Relaxed structures: amorphous SiO2/HfO2 with an oxide layer of 75% Sc and 25% Ce

Each slab has the added oxide between SiO2 below and HfO2 above. Learned potentials melted, quenched and relaxed it. DFT then relaxed only its middle, for up to 12 steps.

A slab (Ce2Hf24O109Sc6Si24), relaxed in r2SCAN:
165
Lattice="10.5 0 0 0 10.5 0 0 0 29" pbc="T T F"
O 6.88 1.986 5.342
O 9.453 3.037 5.332
O 0.9 5.006 5.436
O 8.8 5.603 5.556
O 7.811 8.13 5.577
O 8.746 0.333 5.715
O 3.539 5.602 5.733
O 6.226 5.941 5.835
Si 8.409 1.913 5.918
O 1.839 7.519 5.946
O 4.389 0.881 5.995
O 4.967 3.49 6.041
Si 9.922 4.499 5.952
Si 2.026 5.938 6.199
Si 7.684 6.596 6.178
O 2.057 10.131 6.247
Si 5.539 1.998 6.265
O 10.185 8.838 6.264
Si 8.664 9.329 6.325
Si 4.941 5.082 6.352
Si 1.22 8.806 6.689
Si 3.386 0.126 7.036
O 8.416 2.32 7.489
O 10.035 4.465 7.581
O 3.985 9.291 7.722
O 5.978 1.661 7.811
O 1.813 5.718 7.8
O 7.998 6.759 7.793
O 8.048 9.364 7.845
O 4.933 5.23 7.955
O 3.024 1.074 8.279
O 1.264 8.725 8.31
O 1.68 3.224 8.378
Si 0.859 4.606 8.495
O 5.887 7.891 8.504
Si 7.259 2.281 8.604
Si 7.469 8.053 8.645
Si 4.512 8.521 9.023
Si 2.675 2.287 9.256
O 6.669 3.662 9.251
Si 5.17 4.327 9.255
O 4.052 3.165 9.555
O 10.023 9.992 9.588
O 7.85 1.172 9.678
O 3.593 7.417 9.706
Si 0.743 8.957 9.812
O 0.23 4.949 9.95
O 7.827 8.685 10.108
O 4.865 9.637 10.142
Si 8.562 10.2 10.245
O 0.42 7.508 10.447
O 4.947 5.304 10.555
O 2.106 1.748 10.677
O 1.8 9.671 10.801
Si 3.735 6.378 10.925
O 2.344 5.606 10.981
Si 0.756 6.036 11.059
O 5.811 1.333 11.376
Si 5.088 10.401 11.533
Si 2.134 0.453 11.743
O 8.698 0.089 11.765
O 3.677 0.29 12.207
Sc 7.643 1.739 12.186
Ce 4.767 3.319 12.274
O 6.775 3.544 12.321
O 4.009 6.99 12.373
O 0.258 5.969 12.572
O 5.944 9.521 12.568
O 2.862 3.309 13.037
O 1.372 0.482 13.153
O 7.405 0.901 13.93
O 4.988 5.088 13.94
Si 4.098 6.457 13.933
Si 6.731 9.952 13.92
O 5.185 2.318 14.263
O 7.663 8.74 14.332
Sc 0.56 6.364 14.46
O 2.639 6.355 14.677
O 4.984 7.55 14.695
Sc 2.233 3.081 14.844
O 0.351 8.759 14.902
O 5.427 10.213 15.051
Hf 1.476 0.019 15.177
O 0.798 4.57 15.312
O 3.203 1.194 15.444
Si 4.821 1.221 15.376
O 0.566 1.834 15.439
Sc 5.647 3.894 15.486
O 9.128 6.614 15.609
Hf 9.059 8.581 15.713
O 8.143 3.966 15.822
O 3.683 3.988 16.009
O 2.943 9.171 16.078
Hf 4.861 8.502 16.342
Hf 9.997 3.337 16.495
O 5.629 1.9 16.648
O 7.889 10.016 16.659
Sc 2.528 5.313 16.902
O 6.625 7.44 16.931
Hf 7.907 5.62 17.009
O 0.931 10.198 17.247
O 6.132 4.479 17.409
O 1.358 3.553 17.521
O 1.139 6.735 17.547
O 3.806 7.194 17.583
Hf 7.278 1.064 17.692
O 9.091 1.891 17.7
O 9.575 4.928 17.815
O 9.441 8.394 17.809
Hf 2.014 8.524 17.809
O 5.589 9.982 17.812
Hf 7.427 8.537 18.428
O 3.486 4.742 18.829
O 8.144 6.656 18.929
Ce 10.177 0.054 19.001
Hf 5.167 3.568 18.967
O 3.606 2.029 19.113
Hf 10.195 6.603 19.084
O 3.217 9.303 19.163
O 8.039 10.352 19.187
Hf 1.935 3.359 19.331
Hf 4.503 0.208 19.378
Sc 4.712 6.726 19.43
O 6.15 1.743 19.48
O 0.716 8.475 19.635
O 0.911 1.669 19.805
O 0.911 5.104 19.839
O 5.928 8.394 19.808
O 5.893 5.184 19.86
O 4.752 3.375 21.442
O 10.001 3.37 21.433
O 4.752 6.875 21.441
O 10 6.873 21.434
O 4.753 10.377 21.441
O 10.002 10.375 21.438
O 2.032 3.376 21.629
O 7.281 3.377 21.635
O 2.031 6.874 21.633
O 7.281 6.878 21.641
O 2.033 10.374 21.632
O 7.283 10.379 21.636
Hf 0.918 1.624 21.915
Hf 6.167 1.628 21.925
Hf 0.919 5.123 21.916
Hf 6.169 5.127 21.926
Hf 0.919 8.624 21.917
Hf 6.17 8.629 21.924
Hf 3.503 3.374 23.024
Hf 8.757 3.375 23.022
Hf 3.506 6.874 23.025
Hf 8.759 6.875 23.025
Hf 3.505 10.374 23.024
Hf 8.757 10.377 23.024
O 2.36 1.627 23.44
O 4.803 1.625 23.401
O 7.612 1.628 23.449
O 10.055 1.625 23.394
O 2.36 5.124 23.446
O 4.804 5.126 23.4
O 10.055 5.123 23.39
O 2.361 8.626 23.447
O 4.803 8.624 23.397
O 10.055 8.62 23.393
O 7.614 5.126 23.451
O 7.613 8.631 23.451

A slab (Ce2Hf24O109Sc6Si24), relaxed in r2SCAN:
165
Lattice="10.5 0 0 0 10.5 0 0 0 29" pbc="T T F"
O 8.882 0.385 5.062
O 0.942 1.291 5.155
O 3.593 0.827 5.289
O 0.524 9.231 5.285
O 6.196 0.616 5.374
O 0.556 6.672 5.516
Si 10.387 0.167 5.642
O 2.601 3.229 5.797
Si 7.65 1.052 5.908
Si 2.325 1.642 5.898
O 7.774 2.646 5.855
O 9.667 4.363 6.013
O 2.803 8.039 6.021
Si 1.197 8.036 6.137
O 5.389 7.23 6.204
Si 4.857 0.524 6.273
O 7.023 5.058 6.278
Si 8.195 3.984 6.634
O 4.294 5.002 6.609
Si 0.125 5.529 6.583
Si 5.708 5.776 6.866
Si 4.173 8.086 6.881
Si 2.924 4.26 7.012
O 4.696 9.592 6.974
O 1.544 5.079 7.243
O 10.269 0.291 7.252
O 7.701 0.554 7.46
O 2.305 1.253 7.501
O 4.858 1.587 7.53
O 9.619 6.216 7.676
O 0.794 8.129 7.734
O 8.339 3.732 8.231
O 8.791 8.791 8.156
Si 8.999 10.402 8.162
Si 3.509 1.893 8.408
O 3.242 3.494 8.417
O 3.883 7.493 8.375
Si 9.894 7.629 8.413
O 5.988 5.991 8.453
Si 4.845 6.682 9.38
O 9.488 0.345 9.619
O 3.514 1.15 9.818
Si 8.294 3.83 9.863
O 10.145 7.649 10.004
O 3.97 5.534 10.175
O 9.795 4.348 10.283
O 8.199 2.332 10.532
O 5.526 7.632 10.479
O 7.158 4.671 10.605
Si 9.329 1.262 10.915
O 1.736 4.293 11.213
O 1.853 6.882 11.156
Si 4.01 1.442 11.338
O 5.131 2.567 11.254
Si 2.735 5.559 11.33
O 0.183 2.104 11.413
Si 0.364 7.512 11.437
Si 0.214 3.804 11.502
Sc 5.484 4.385 11.638
O 4.521 0.035 12.026
Si 6.045 7.886 11.98
O 6.968 9.194 11.985
O 9.072 0.249 12.133
O 2.786 1.857 12.251
O 0.764 8.876 12.299
O 9.868 6.72 12.382
O 3.717 5.442 12.593
O 6.624 6.525 12.656
Si 7.747 10.278 12.947
O 10.113 4.115 12.951
O 4.704 8.156 12.979
O 6.965 1.109 13.345
Sc 1.313 1.366 13.316
Sc 8.613 5.668 13.387
Si 4.218 9.718 13.374
O 5.602 4.186 13.682
O 2.581 9.913 13.729
Si 1.414 8.723 13.794
Sc 4.99 6.056 14.112
O 1.969 7.318 14.27
O 8.122 9.373 14.256
Sc 6.614 2.687 14.456
O 8.133 3.935 14.494
O 1.915 2.691 14.595
O 10.148 1.273 14.651
O 5.053 10.009 14.705
O 0.35 8.992 15.024
O 9.126 6.408 15.23
O 0.931 5.115 15.257
O 6.39 6.94 15.436
Ce 9.92 3.349 15.456
Hf 6.572 8.978 15.636
Hf 2.54 4.082 15.751
O 3.95 5.621 15.776
Hf 0.519 6.956 15.805
Sc 9.471 10.339 15.804
O 7.462 0.219 16.252
O 6.526 2.805 16.441
O 8.065 8.331 16.94
Hf 7.78 6.293 16.967
O 5.078 8.606 17.127
O 9.197 2.089 17.238
O 3.65 3.173 17.228
O 1.134 3.514 17.16
O 2.171 6.795 17.181
O 8.903 4.665 17.28
Hf 4.245 6.699 17.53
O 2.285 10.158 17.512
O 5.918 5.444 17.646
O 10.197 7.054 17.759
Hf 7.517 1.165 17.941
Hf 5.516 3.461 17.922
O 9.932 10.155 17.878
O 5.468 1.155 18.05
Hf 4.149 10.133 18.154
Hf 2.254 3.255 18.795
Hf 9.008 8.504 18.812
O 3.455 5.17 18.899
Hf 1.129 0.017 19.039
Ce 9.586 3.605 18.982
Hf 1.423 6.829 19.046
O 3.391 8.186 18.982
O 3.114 1.362 19.132
O 7.26 3.01 19.063
O 7.701 6.852 19.08
O 7.498 10.058 19.182
O 0.643 1.981 19.299
O 0.855 4.894 19.404
O 0.513 8.574 19.625
O 5.016 3.241 20.145
O 4.953 10.144 20.209
O 5.094 6.707 20.306
O 8.482 1.54 20.776
O 8.481 4.784 20.755
O 8.465 8.474 20.832
Hf 4.06 1.459 20.92
O 2.687 3.253 20.908
Hf 4.101 5.008 20.912
O 2.586 6.697 20.901
Hf 4.067 8.39 20.928
O 2.512 10.159 20.863
Hf 6.973 3.201 21.145
Hf 6.972 6.704 21.144
Hf 6.973 10.202 21.148
O 6.083 1.452 21.77
O 0.058 3.192 21.801
O 6.084 4.952 21.763
O 0.057 6.697 21.804
O 6.082 8.452 21.771
O 0.057 10.196 21.813
Hf 9.494 1.45 22.517
Hf 9.496 4.95 22.505
Hf 9.495 8.45 22.513
O 3.135 1.448 22.691
Hf 1.808 3.197 22.738
O 3.137 4.952 22.689
Hf 1.809 6.698 22.739
O 3.139 8.45 22.701
Hf 1.81 10.196 22.743
O 8.28 3.2 22.864
O 8.278 6.694 22.86
O 8.278 10.196 22.87
O 0.769 1.45 23.586
O 0.77 4.945 23.577
O 0.768 8.444 23.585

A slab (Ce2Hf24O109Sc6Si24), relaxed in r2SCAN:
165
Lattice="10.5 0 0 0 10.5 0 0 0 29" pbc="T T F"
O 8.595 2.858 5.331
O 0.786 3.398 5.507
O 10.207 0.818 5.595
O 5.875 2.416 5.652
O 2.65 5.409 5.67
O 3.262 2.797 5.806
Si 10.053 2.413 5.933
O 3.583 8.041 5.879
O 1.741 9.798 5.871
O 4.184 0.282 6.091
Si 7.246 3.088 6.232
Si 2.167 3.931 6.211
Si 4.482 1.883 6.337
O 9.866 8.601 6.29
O 5.073 6.066 6.443
Si 0.245 10.005 6.405
O 7.181 4.684 6.515
Si 3.532 6.531 6.483
O 7.477 7.368 6.481
Si 3.209 9.513 6.467
Si 6.567 6.095 7.018
Si 8.673 8.107 7.314
O 10.048 2.59 7.543
O 7.49 2.323 7.641
O 2.063 4.099 7.845
O 4.572 2.184 7.926
O 2.935 6.519 8.004
O 0.291 10.341 7.996
O 3.147 9.309 8.069
O 8.343 9.506 8.108
Si 8.811 2.454 8.563
O 6.499 6.269 8.639
O 8.938 7.068 8.583
O 5.542 10.366 8.717
Si 2.335 5.307 8.916
Si 9.527 10.202 9.005
Si 5.06 1.38 9.24
Si 4.117 9.75 9.292
O 8.923 1.122 9.488
Si 7.671 6.819 9.601
O 8.779 3.617 9.671
O 1.072 5.882 9.725
O 3.702 0.705 9.959
O 3.442 4.785 9.971
O 6.09 2.153 10.19
O 7.059 8.105 10.335
O 9.866 9.347 10.316
O 4.444 8.601 10.4
O 8.111 5.841 10.782
Si 8.817 4.431 11.077
Si 5.864 8.711 11.223
Si 0.802 5.908 11.331
O 10.313 4.666 11.619
Si 3.493 4.765 11.585
O 6.23 10.22 11.605
Ce 7.417 1.476 11.767
O 0.121 7.284 11.771
Si 9.986 8.773 11.843
O 3.505 3.217 12.039
O 4.812 5.517 12.113
O 2.178 5.576 12.118
O 9.508 1.29 12.23
O 8.051 3.665 12.255
O 0.62 9.683 12.59
O 5.752 7.932 12.686
O 8.619 8.895 12.671
O 1.572 1.627 12.798
Si 0.269 0.697 13.033
Si 3.03 2.191 13.183
Si 5.328 6.431 13.348
O 4.131 1.01 13.489
O 6.228 2.591 13.555
O 6.753 5.896 13.883
Sc 7.251 8.716 14.148
O 6.64 0.183 14.341
Si 5.509 1.338 14.294
Sc 7.512 4.067 14.267
O 4.202 6.668 14.462
O 10.399 0.728 14.618
O 2.895 2.985 14.578
O 9.527 4.855 14.814
O 8.909 7.942 15.241
Ce 0.064 3.093 15.518
O 8.396 2.436 15.577
O 6.063 8.241 15.737
Sc 9.999 9.675 15.824
O 5.274 1.778 15.863
Sc 4.095 7.701 16.146
Hf 8.899 6.244 16.174
O 1.175 8.763 16.208
O 7.319 4.83 16.257
Hf 3.336 2.857 16.519
O 2.031 4.454 16.537
O 1.438 1.784 16.552
O 8.044 10.004 16.673
Hf 7.195 1.274 16.765
O 4.374 9.195 17.445
O 4.772 3.863 17.611
O 10.127 3.862 17.604
O 5.133 6.734 17.703
O 10.274 6.691 17.708
O 7.673 6.89 17.731
Hf 6.453 8.705 17.681
O 10.381 10.315 17.888
O 3.482 1.443 18.025
Hf 6.341 5.143 17.954
O 2.493 7.049 18.061
Hf 1.162 8.551 18.149
O 6.232 0.159 18.256
Hf 1.352 5.097 18.311
Hf 1.411 1.219 18.46
O 8.138 1.927 18.476
O 1.944 3.141 18.868
O 2.294 9.956 19.075
Hf 4.383 10.479 19.182
O 7.899 4.929 19.281
O 7.954 8.727 19.314
Sc 8.892 10.488 19.341
Hf 9.218 3.419 19.359
Hf 8.985 6.933 19.417
Sc 3.914 3.395 19.511
Hf 4.012 6.775 19.451
O 2.771 5.226 19.718
O 10.473 8.361 19.829
O 5.101 8.567 19.845
O 10.389 1.639 19.855
O 5.29 5.205 19.854
O 10.409 5.169 19.889
O 5.05 1.729 19.991
O 3.966 3.397 21.534
O 9.214 3.399 21.532
O 3.968 6.897 21.537
O 9.217 6.89 21.534
O 3.969 10.393 21.537
O 9.22 10.399 21.53
O 1.243 3.393 21.737
O 6.493 3.393 21.724
O 1.245 6.887 21.735
O 6.495 6.894 21.725
O 1.245 10.392 21.733
O 6.497 10.393 21.723
Hf 0.131 1.642 22.018
Hf 5.379 1.642 22.015
Hf 0.129 5.14 22.024
Hf 5.379 5.143 22.014
Hf 0.132 8.64 22.017
Hf 5.379 8.644 22.018
Hf 2.717 3.391 23.123
Hf 7.963 3.392 23.115
Hf 2.717 6.889 23.124
Hf 7.964 6.892 23.116
Hf 2.716 10.391 23.122
Hf 7.966 10.393 23.114
O 1.568 1.641 23.548
O 4.01 1.642 23.488
O 6.816 1.643 23.541
O 9.257 1.645 23.487
O 4.013 5.143 23.491
O 6.817 5.143 23.54
O 9.258 5.142 23.495
O 1.568 8.639 23.547
O 4.01 8.645 23.494
O 6.818 8.643 23.542
O 9.258 8.646 23.484
O 1.57 5.14 23.555

A slab (Ce2Hf24O109Sc6Si24), relaxed in r2SCAN:
165
Lattice="10.5 0 0 0 10.5 0 0 0 29" pbc="T T F"
O 2.804 2.815 5.3
O 8.186 3.61 5.281
O 5.684 2.677 5.447
O 4.209 0.537 5.511
O 9.304 6.249 5.538
O 0.268 4.088 5.621
O 7.726 0.898 5.665
O 0.856 7.983 5.723
Si 4.201 2.12 5.873
O 6.186 9.282 5.944
Si 7.235 2.443 5.956
Si 9.264 4.665 5.955
O 3.549 8.567 6.031
O 8.827 8.846 5.964
Si 1.425 3.113 6.192
Si 9.853 7.605 6.274
Si 4.667 9.713 6.332
Si 7.643 9.903 6.357
O 0.707 1.694 6.585
Si 2.077 8.446 6.706
O 1.689 9.894 7.311
O 4.124 2.274 7.479
O 8.797 4.752 7.509
O 7.365 2.613 7.578
O 1.978 3.761 7.577
Si 0.971 0.713 7.868
O 2.145 7.383 7.939
O 10.065 7.369 7.9
O 4.688 10.034 7.92
O 7.71 10.076 7.967
Si 2.926 2.761 8.446
Si 7.881 3.848 8.496
O 10.11 0.345 8.631
O 1.993 1.491 8.876
Si 0.854 7.152 8.903
O 6.58 4.539 9.128
Si 8.683 10.447 9.243
Si 5.182 10.477 9.336
O 0.461 5.647 9.416
O 5.36 1.435 9.72
O 3.513 3.461 9.746
O 9.03 3.655 9.673
O 5.923 6.87 10.067
O 8.567 9.118 10.148
O 8.285 1.179 10.21
Si 9.727 5.019 10.277
O 0.939 8.031 10.267
Si 6.806 5.567 10.409
O 8.392 5.972 10.447
O 5.278 9.356 10.407
Sc 5.041 3.071 10.909
Si 5.558 7.953 11.216
O 6.197 4.705 11.617
O 10.375 4.79 11.725
Si 8.092 1.38 11.843
Si 8.315 8.917 11.757
Si 0.677 8.214 11.883
O 6.618 2.025 11.992
O 4.281 7.579 12.051
O 6.925 8.158 12.069
O 9.602 8.098 12.254
O 1.375 9.541 12.387
O 8.242 10.376 12.426
O 4.232 2.939 12.72
O 8.981 2.324 12.826
O 2.33 4.794 12.832
O 1.227 6.926 12.802
Si 0.784 5.309 12.943
Si 2.934 3.43 13.521
O 1.708 2.317 13.563
Ce 6.842 3.544 13.662
Sc 3.387 7.167 13.698
Sc 1.949 0.204 13.886
O 7.907 5.157 13.879
O 0.078 4.794 14.294
Sc 10.248 2.536 14.514
O 3.336 9.054 14.456
O 4.66 6.156 14.717
O 6.103 0.319 14.858
O 0.21 0.482 14.877
O 8.343 9.058 14.878
O 3.311 3.878 15.027
O 3.17 1.024 15.352
O 8.472 3.076 15.528
Sc 8.888 5.115 15.626
Si 7.143 9.85 15.591
O 5.928 3.337 15.768
Hf 4.362 10.068 15.853
O 0.931 8.247 15.963
Hf 9.921 9.522 16.016
Hf 4.98 5.101 16.314
O 6.113 8.787 16.329
Sc 2.614 2.62 16.38
O 0.667 3.087 16.397
O 7.077 5.818 16.366
O 8.029 0.229 16.755
Hf 7.042 2.278 17.122
O 2.941 6.756 17.063
Si 2.032 8.072 17.136
O 10.191 5.576 17.336
O 2.923 9.455 17.326
O 5.252 0.755 17.406
O 3.834 3.784 17.467
O 8.934 8.114 17.502
Hf 6.893 7.351 17.677
O 10.449 10.329 17.803
O 5.141 6.485 17.972
O 8.796 3.174 18.183
Hf 0.338 3.847 18.246
O 6.288 3.574 18.441
O 1.872 2.178 18.608
O 1.407 7.827 18.678
Hf 9.861 6.878 18.895
O 7.853 6.127 18.985
O 6.932 9.03 19.028
Hf 8.613 10.205 18.991
O 1.931 4.839 19.092
O 7.16 1.112 19.165
Hf 3.474 6.75 19.165
Hf 5.456 10.468 19.207
Ce 1.331 0.099 19.377
Hf 3.443 3.409 19.353
Hf 7.783 4.183 19.534
O 4.298 8.6 19.762
O 10.021 1.189 19.858
O 4.331 1.56 19.889
O 9.822 4.955 19.858
O 4.398 5.109 19.937
O 9.793 8.743 19.903
O 3.107 3.333 21.492
O 8.358 3.341 21.496
O 3.112 6.839 21.491
O 8.36 6.838 21.497
O 3.11 10.345 21.496
O 8.361 10.338 21.496
O 0.385 3.339 21.692
O 5.636 3.337 21.689
O 0.388 6.837 21.686
O 5.638 6.839 21.693
O 0.387 10.338 21.694
O 5.64 10.339 21.687
Hf 4.521 1.587 21.98
Hf 9.773 1.588 21.98
Hf 4.525 5.088 21.976
Hf 9.772 5.088 21.98
Hf 4.526 8.589 21.977
Hf 9.774 8.587 21.98
Hf 1.859 3.337 23.079
Hf 7.106 3.337 23.08
Hf 1.86 6.836 23.075
Hf 7.11 6.837 23.083
Hf 1.86 10.338 23.081
Hf 7.109 10.338 23.08
O 3.154 5.087 23.446
O 3.154 8.59 23.447
O 0.711 1.588 23.507
O 3.152 1.589 23.455
O 5.96 1.587 23.506
O 8.401 1.59 23.451
O 0.713 5.09 23.505
O 5.961 5.088 23.504
O 8.403 5.09 23.455
O 0.713 8.585 23.506
O 5.962 8.591 23.508
O 8.404 8.588 23.453

A slab (Ce2Hf24O109Sc6Si24), relaxed in r2SCAN:
165
Lattice="10.5 0 0 0 10.5 0 0 0 29" pbc="T T F"
O 7.322 1.73 5.286
O 6.641 9.567 5.365
O 9.236 10.458 5.394
O 0.609 8.67 5.511
O 7.77 4.581 5.604
O 7.495 7.1 5.552
Si 7.697 0.242 5.838
O 1.306 0.767 5.754
O 10.034 6.24 5.817
O 2.22 6.694 6.011
O 4.83 7.526 5.953
Si 0.179 10.134 6.049
Si 6.352 8.117 6.098
O 3.028 2.708 6.224
Si 7.357 3.101 6.192
Si 8.454 5.959 6.194
O 4.219 4.967 6.314
Si 0.727 7.261 6.311
Si 3.73 6.478 6.578
O 5.844 3.1 6.809
Si 1.938 1.7 6.926
Si 4.263 3.494 6.981
O 8.655 2.882 7.121
O 7.672 0.173 7.472
O 0.671 2.4 7.727
O 6.643 8.289 7.68
O 0.143 10.117 7.679
O 8.443 6.073 7.827
O 0.541 7.594 7.912
O 2.887 0.908 8.013
O 3.634 6.554 8.175
Si 9.725 2.888 8.308
Si 7.491 9.409 8.481
O 3.903 3.24 8.573
Si 0.024 8.908 8.76
O 10.012 4.357 8.943
O 8.923 8.836 8.979
Si 8.683 5.291 9.177
Si 3.523 1.777 9.252
O 7.238 4.514 9.534
O 9.396 2.069 9.681
Si 4.011 6.7 9.744
O 6.713 9.785 9.815
O 4.715 0.894 9.867
O 5.626 6.676 9.962
O 0.784 8.972 10.146
O 3.273 8.069 10.27
O 2.497 2.087 10.442
O 8.406 6.389 10.369
Si 6.858 5.784 10.53
Si 5.763 0.1 10.814
O 3.459 5.561 10.809
Si 1.908 8.367 11.11
Si 9.634 2.59 11.218
O 0.34 3.663 11.587
O 6.55 1.103 11.751
O 5.123 9.478 11.842
O 8.328 3.184 11.92
O 1.532 6.964 11.877
O 10.216 1.288 12.062
Sc 2.127 2.73 12.143
O 6.588 5.462 12.082
O 2.063 9.505 12.234
Si 2.802 5.969 12.258
Sc 6.77 2.564 12.939
O 4.481 2.703 13.039
O 2.221 4.659 13.024
O 9.116 5.816 13.14
O 3.773 6.804 13.247
Si 7.553 5.66 13.403
Sc 0.111 4.69 13.489
O 2.574 1.07 13.551
Si 9.982 1.361 13.684
Ce 4.923 8.597 13.684
Si 1.811 10.099 13.715
O 8.382 1.24 14.007
O 0.309 0.016 14.186
Si 4.021 1.673 14.168
O 0.155 2.761 14.205
O 7.251 4.264 14.233
O 6.972 6.992 14.153
O 4.978 0.398 14.435
O 2.523 9.042 14.708
O 3.422 2.41 15.545
O 0.948 5.621 15.492
O 6.014 8.868 15.519
Ce 7.225 0.38 15.7
O 6.079 2.37 15.665
Sc 2.107 7.351 15.895
O 8.725 5.638 15.999
Hf 7.442 3.973 16.249
Sc 2.26 4.159 16.151
Hf 7.301 7.326 16.18
O 3.393 5.847 16.337
O 8.479 9.167 16.336
O 6.205 5.641 16.502
O 8.498 2.101 16.674
Hf 4.65 2.171 17.209
O 0.634 3.811 17.36
O 0.643 7.538 17.4
O 3.031 8.287 17.402
Hf 10.146 5.677 17.498
O 5.941 0.431 17.711
O 0.255 0.447 17.803
O 3.55 3.744 17.773
O 6.054 3.627 17.852
Hf 4.653 5.478 17.888
O 5.848 7.77 17.851
Sc 9.776 9.06 17.95
O 3.367 0.756 18.104
Hf 9.969 2.34 18.128
O 8.535 7.117 18.088
O 8.689 4.262 18.221
Hf 4.374 9.384 18.275
O 3.51 6.336 19.234
O 8.253 9.43 19.232
Hf 1.898 7.453 19.303
Hf 1.687 0.354 19.351
Hf 7.102 7.634 19.388
Hf 7.049 0.516 19.481
O 8.39 2.011 19.451
Hf 7.181 3.749 19.489
O 0.45 6.015 19.514
O 6.249 5.667 19.66
O 0.526 9.167 19.737
O 0.635 2.041 19.808
O 3.071 9.264 19.755
O 5.824 2.184 19.886
O 5.78 9.283 19.884
O 1.734 0.46 21.508
O 6.983 0.46 21.497
O 1.732 3.958 21.504
O 6.98 3.963 21.497
O 1.734 7.464 21.503
O 6.982 7.46 21.495
O 4.455 0.464 21.69
O 9.708 0.461 21.697
O 4.451 3.961 21.689
O 9.706 3.962 21.697
O 4.456 7.462 21.697
O 9.704 7.464 21.692
Hf 0.323 2.212 21.989
Hf 5.571 2.213 21.976
Hf 0.319 5.714 21.982
Hf 5.569 5.711 21.979
Hf 0.323 9.211 21.988
Hf 5.572 9.213 21.977
Hf 2.99 0.461 23.088
Hf 8.235 0.46 23.083
Hf 2.985 3.96 23.087
Hf 8.232 3.961 23.083
Hf 2.985 7.461 23.087
Hf 8.232 7.461 23.082
O 1.691 2.213 23.465
O 4.135 2.212 23.506
O 6.939 2.214 23.45
O 9.38 2.211 23.51
O 1.687 5.715 23.455
O 4.13 5.707 23.507
O 6.935 5.712 23.454
O 9.377 5.714 23.506
O 1.693 9.21 23.462
O 4.135 9.214 23.506
O 6.939 9.212 23.451
O 9.381 9.209 23.51
